Relaxed structures: In0.1875Ga0.8125As/Al0.375Ga0.625As on GaAs(001)

Each layer is strained to the substrate's lattice, and an alloy is one quasirandom cell.

A superlattice of the two layers (Al9As48Ga35In4), relaxed in r2SCAN:
96
Lattice="7.9917 0 0 0 7.9917 0 0 0 34.4128" pbc="T T T"
Ga 3.996 0 0.722
Ga 3.996 3.997 0.722
In 0 0.005 0.765
Ga 0 4 0.757
As 2.024 3.999 2.168
As 5.968 3.999 2.168
As 2.116 0.002 2.25
As 5.876 0.002 2.25
Ga 2.056 2.017 3.622
Ga 5.935 2.017 3.622
Ga 2.056 5.979 3.622
Ga 5.936 5.979 3.622
As 0 2 4.923
As 0 5.994 4.923
As 3.996 2.012 5.135
As 3.996 5.982 5.135
In 0 0.001 6.556
Ga 3.996 0.001 6.57
In 0 3.997 6.559
Ga 3.996 3.997 6.566
As 2.089 0 8.097
As 5.903 0 8.097
As 2.103 3.996 8.078
As 5.889 3.996 8.078
Ga 2.054 2.011 9.497
Ga 5.938 2.011 9.498
Ga 2.054 5.981 9.498
Ga 5.938 5.981 9.498
As 0 2.084 10.826
As 0 5.908 10.826
As 3.996 1.995 10.991
As 3.996 5.996 10.991
Ga 0 3.995 12.34
In 0 0 12.359
Ga 3.996 0 12.415
Ga 3.996 3.995 12.402
As 1.985 3.995 13.801
As 6.007 3.995 13.801
As 2.076 0 13.9
As 5.916 0 13.9
Ga 2.007 2.022 15.263
Ga 5.985 2.022 15.263
Ga 2.007 5.969 15.261
Ga 5.984 5.969 15.261
As 0 1.999 16.672
As 3.996 2.023 16.693
As 0 5.99 16.667
As 3.996 5.967 16.689
Ga 0 3.998 18.09
Ga 3.996 3.998 18.126
Al 0 7.986 18.086
Ga 3.996 7.988 18.082
As 1.997 0.001 19.506
As 5.995 0.001 19.506
As 1.99 3.992 19.524
As 6.002 3.992 19.524
Al 1.998 1.993 20.936
Al 5.994 1.993 20.936
Ga 1.998 5.994 20.93
Ga 5.994 5.994 20.93
As 0 1.994 22.352
As 3.996 1.995 22.35
As 0 5.996 22.355
As 3.996 5.997 22.352
Al 0 0 23.772
Al 3.996 0.002 23.775
Al 0 3.994 23.765
Ga 3.996 3.997 23.771
As 1.996 3.996 25.187
As 5.996 3.996 25.187
As 1.996 7.99 25.183
As 5.996 7.99 25.183
Ga 1.998 1.996 26.606
Ga 5.994 1.996 26.606
Ga 1.998 5.994 26.606
Ga 5.994 5.994 26.606
As 0 1.992 28.028
As 3.996 1.989 28.019
As 0 5.997 28.024
As 3.996 6.003 28.017
Ga 0 3.998 29.435
Ga 3.996 3.999 29.41
Al 0 7.987 29.449
Ga 3.996 7.989 29.453
As 2.015 3.991 30.835
As 5.976 3.991 30.835
As 1.994 0.002 30.875
As 5.998 0.002 30.875
Al 2.013 2.015 32.277
Al 5.979 2.015 32.277
Ga 2.012 5.974 32.268
Ga 5.979 5.974 32.268
As 0 2.095 33.649
As 3.996 2 33.712
As 0 5.907 33.653
As 3.996 5.992 33.711
